Relaxed surfaces of ScN (Fm-3m)

Miller indices refer to the conventional cell with roughly a = 4.5 Å. A slab's termination, or an adsorbate's site, needn't be the most stable one. Unless it was free, the lattice is the bulk crystal's, which may come from another functional.

A (100) slab (7 N and 7 Sc atoms), relaxed in PBEsol:
14
Lattice="3.158 0 0 0 3.158 0 0 0 28.2982" pbc="T T F"
Sc 0 0 7.512
N 1.579 1.579 7.502
N 0 0 9.674
Sc 1.579 1.579 9.684
Sc 0 0 11.918
N 1.579 1.579 11.918
N 0 0 14.149
Sc 1.579 1.579 14.149
Sc 0 0 16.38
N 1.579 1.579 16.38
N 0 0 18.624
Sc 1.579 1.579 18.614
Sc 0 0 20.786
N 1.579 1.579 20.796

A (310) slab (30 N and 30 Sc atoms), relaxed in PBEsol:
60
Lattice="4.4661 0 0 0 14.1229 0 0 0 25.4922" pbc="T T F"
Sc 0 3.092 7.519
N 2.233 3.059 7.518
N 0 4.994 8.24
N 0 12.178 8.205
Sc 2.233 12.2 8.215
Sc 2.233 5.005 8.265
N 2.233 14.086 8.938
Sc 0 7.049 8.974
N 2.233 7.064 8.953
Sc 0 14.092 8.953
Sc 2.233 2.122 9.422
N 0 2.156 9.44
N 0 9.085 9.635
Sc 2.233 9.068 9.635
Sc 0 11.226 10.111
N 2.233 11.267 10.135
Sc 0 4.242 10.325
N 2.233 4.255 10.305
N 0 6.341 11.019
Sc 2.233 6.327 11.04
Sc 2.233 13.444 10.996
N 0 13.451 10.982
Sc 0 1.411 11.694
N 2.233 1.411 11.701
Sc 0 8.483 11.697
N 2.233 8.488 11.678
Sc 2.233 10.603 12.348
N 0 3.535 12.407
Sc 2.233 3.524 12.411
N 0 10.598 12.363
Sc 0 5.638 13.145
N 2.233 5.644 13.13
Sc 0 12.717 13.081
N 2.233 12.706 13.085
N 0 0.707 13.791
Sc 2.233 0.708 13.798
N 0 7.754 13.814
Sc 2.233 7.758 13.796
Sc 0 2.797 14.496
N 2.233 2.79 14.511
Sc 0 9.914 14.452
N 2.233 9.9 14.473
N 0 11.987 15.187
Sc 2.233 12 15.167
N 0 4.975 15.357
Sc 2.233 5.015 15.381
Sc 0 7.173 15.857
N 2.233 7.156 15.857
Sc 0 14.119 16.07
N 2.233 14.086 16.053
Sc 2.233 2.15 16.539
N 0 9.178 16.539
Sc 2.233 9.192 16.519
N 0 2.156 16.554
Sc 0 11.236 17.227
Sc 0 4.041 17.278
N 2.233 4.064 17.288
N 2.233 11.247 17.252
Sc 2.233 13.149 17.973
N 0 13.182 17.975

A (110) slab (20 N and 20 Sc atoms), relaxed in PBEsol:
40
Lattice="4.4661 0 0 0 6.316 0 0 0 30.6899" pbc="T T F"
Sc 0 0 7.644
N 2.233 0 7.625
N 0 1.494 9.066
Sc 2.233 1.484 9.076
N 0 4.822 9.066
Sc 2.233 4.832 9.076
Sc 0 3.158 10.488
N 2.233 3.158 10.536
N 2.233 0 10.628
Sc 0 0 10.675
N 0 1.584 12.198
Sc 2.233 1.592 12.197
N 0 4.732 12.198
Sc 2.233 4.724 12.197
Sc 0 0 13.773
N 2.233 0 13.765
Sc 0 3.158 13.752
N 2.233 3.158 13.754
N 0 1.58 15.345
Sc 2.233 1.577 15.345
N 0 4.736 15.345
Sc 2.233 4.739 15.345
Sc 0 0 16.917
N 2.233 0 16.924
Sc 0 3.158 16.938
N 2.233 3.158 16.936
N 0 1.584 18.492
Sc 2.233 1.592 18.493
N 0 4.732 18.492
Sc 2.233 4.724 18.493
Sc 0 0 20.015
N 2.233 0 20.062
Sc 0 3.158 20.202
N 2.233 3.158 20.154
N 0 1.494 21.624
Sc 2.233 1.484 21.614
N 0 4.822 21.624
Sc 2.233 4.832 21.614
Sc 0 0 23.046
N 2.233 0 23.065
